Relaxed structures from a DFT study of the aqueous cleavage of the Si-Si bond of SiH2-SiH2 in the ring SiH2(SiH2)5 (a cluster model of amorphous silicon) by water; 3 further explicit waters

They can include metastable forms and fragments. Learned potentials proposed many of the starting structures.

The reactants' complex (20 H, 4 O and 6 Si atoms, singlet), relaxed in B3LYP-D4 in a continuum of water:
30
pbc="F F F"
Si 0.832 1.063 2.473
Si 0.057 3.173 1.795
Si -0.758 3.034 -0.402
Si -2.554 1.522 -0.471
Si -1.81 -0.605 0.189
Si -0.922 -0.496 2.36
O 0.671 -1.518 -3.285
O 1.862 -2.31 0.323
O 2.127 -0.173 -1.384
O 0.512 -3.708 -1.626
H 1.372 1.127 3.861
H 1.938 0.645 1.572
H -1.047 3.603 2.697
H 1.146 4.186 1.889
H -1.167 4.374 -0.907
H 0.332 2.526 -1.283
H -3.612 1.988 0.468
H -3.146 1.47 -1.837
H -2.931 -1.586 0.143
H -0.763 -1.06 -0.759
H -2 -0.047 3.285
H -0.466 -1.839 2.813
H 1.233 -1.646 -4.064
H 1.652 0.586 -1.012
H 2.069 -0.879 -0.692
H 1.383 -2.897 -0.315
H 2.693 -2.768 0.516
H 1.206 -0.958 -2.668
H 0.51 -2.971 -2.286
H -0.42 -3.837 -1.391

The products' complex (20 H, 4 O and 6 Si atoms, singlet), relaxed in B3LYP-D4 in a continuum of water:
30
pbc="F F F"
Si 0.233 -1.874 2.907
Si 1.592 -0.356 1.741
Si 1.786 -0.973 -0.514
Si 3.235 0.478 -1.657
Si -2.689 0.211 1.529
Si -1.887 -1.97 1.903
O -1.956 0.879 0.2
O -0.047 2.683 -0.556
O -2.055 -0.179 -2.236
O -0.093 1.534 -3.054
H 0.884 -3.213 2.91
H 0.075 -1.437 4.323
H 2.949 -0.295 2.353
H 0.994 1.004 1.828
H 2.332 -2.357 -0.588
H 0.44 -0.984 -1.142
H 2.851 1.893 -1.422
H 3.236 0.22 -3.121
H -2.353 1.098 2.671
H -4.17 0.206 1.364
H -1.786 -2.673 0.593
H -2.832 -2.735 2.766
H -2.036 0.422 -0.688
H -0.695 2.061 -0.148
H 0.783 2.532 -0.078
H -1.674 -1.07 -2.226
H 4.619 0.282 -1.146
H -1.349 0.396 -2.631
H -0.377 2.206 -3.691
H -0.007 2.013 -2.192

An intermediate (20 H, 4 O and 6 Si atoms, singlet), relaxed in B3LYP-D4 in a continuum of water:
30
pbc="F F F"
Si -0.825 1.826 0.32
Si -2.682 0.948 1.457
Si -2.773 -1.384 1.192
Si -0.619 -2.262 1.602
Si -0.295 -0.999 -2.337
Si -0.842 1.26 -1.961
O 3.023 -0.284 -0.579
O 2.499 -0.759 1.87
O 2.917 2.233 -1.15
O 0.865 -1.523 -1.244
H 0.435 1.313 0.922
H -0.79 3.314 0.429
H -2.546 1.308 2.9
H -3.897 1.656 0.953
H -3.926 -1.868 2.021
H -3.211 -1.596 -0.223
H -0.553 -1.89 3.073
H -0.955 -3.734 1.75
H -1.491 -1.872 -2.232
H 0.317 -1.173 -3.678
H 0.156 2.105 -2.681
H -2.179 1.552 -2.551
H 2.954 0.711 -0.802
H 2.899 -0.396 0.439
H 1.626 -1.204 1.73
H 2.291 0.036 2.388
H 2.345 2.416 -1.913
H 2.533 2.75 -0.423
H 0.524 -1.731 -0.309
H 2.201 -0.752 -0.96

An intermediate (20 H, 4 O and 6 Si atoms, singlet), relaxed in B3LYP-D4 in a continuum of water:
30
pbc="F F F"
Si 0.015 1.506 3.293
Si -0.094 3.419 1.935
Si -0.073 2.765 -0.32
Si -1.785 1.194 -0.693
Si -1.152 -0.881 0.215
Si -1.586 -0.062 2.562
O 2.847 -2.465 -2.16
O -0.652 -1.587 -1.47
O 1.461 -0.431 -2.549
O 0.871 -3.726 -1.33
H -0.07 1.933 4.724
H 1.39 0.945 3.12
H -1.382 4.132 2.179
H 1.001 4.393 2.216
H -0.221 3.954 -1.211
H 1.245 2.146 -0.648
H -3.013 1.728 -0.035
H -2.075 1.161 -2.16
H 0.267 -1.115 0.62
H -2.179 -1.951 0.397
H -2.904 0.595 2.881
H -1.507 -1.164 3.589
H 3.497 -2.344 -1.445
H 2.358 -1.535 -2.325
H 1.695 0.332 -1.997
H -1.388 -1.67 -2.097
H 0.604 -0.798 -2.161
H 2.062 -3.089 -1.794
H 0.568 -4.412 -1.946
H 0.2 -2.972 -1.391

A reactant or product on its own (12 H and 6 Si atoms, singlet), relaxed in B3LYP-D4 in a continuum of water:
18
pbc="F F F"
Si 1.718 -1.123 0.917
Si 2.062 0.831 -0.339
Si 0.193 2.237 -0.129
Si -1.718 1.124 -0.917
Si -2.062 -0.831 0.338
Si -0.193 -2.237 0.129
H 1.51 -0.752 2.344
H 2.912 -2.012 0.844
H 3.3 1.531 0.107
H 2.234 0.463 -1.771
H 0 2.575 1.308
H 0.406 3.509 -0.875
H -2.912 2.012 -0.844
H -1.51 0.753 -2.344
H -2.234 -0.463 1.771
H -3.3 -1.531 -0.107
H -0.406 -3.508 0.876
H 0.001 -2.576 -1.308

A reactant or product on its own (14 H, 1 O and 6 Si atoms, singlet), relaxed in B3LYP-D4 in a continuum of water:
21
pbc="F F F"
O -2.371 -1.701 0.809
Si -2.138 -2.223 -0.758
Si -0.393 -1.052 -1.811
Si 1.575 -1.182 -0.537
Si 1.185 -0.344 1.623
Si -0.049 1.644 1.437
Si 1.036 3.105 -0.045
H -2.521 -0.755 0.96
H -1.804 -3.663 -0.628
H -3.399 -2.101 -1.541
H -0.179 -1.612 -3.176
H -0.777 0.379 -1.954
H 2.646 -0.368 -1.178
H 2.041 -2.595 -0.478
H 0.443 -1.347 2.433
H 2.479 -0.064 2.304
H -1.4 1.314 0.901
H -0.227 2.301 2.761
H 0.241 4.341 -0.275
H 1.248 2.429 -1.351
H 2.363 3.492 0.504
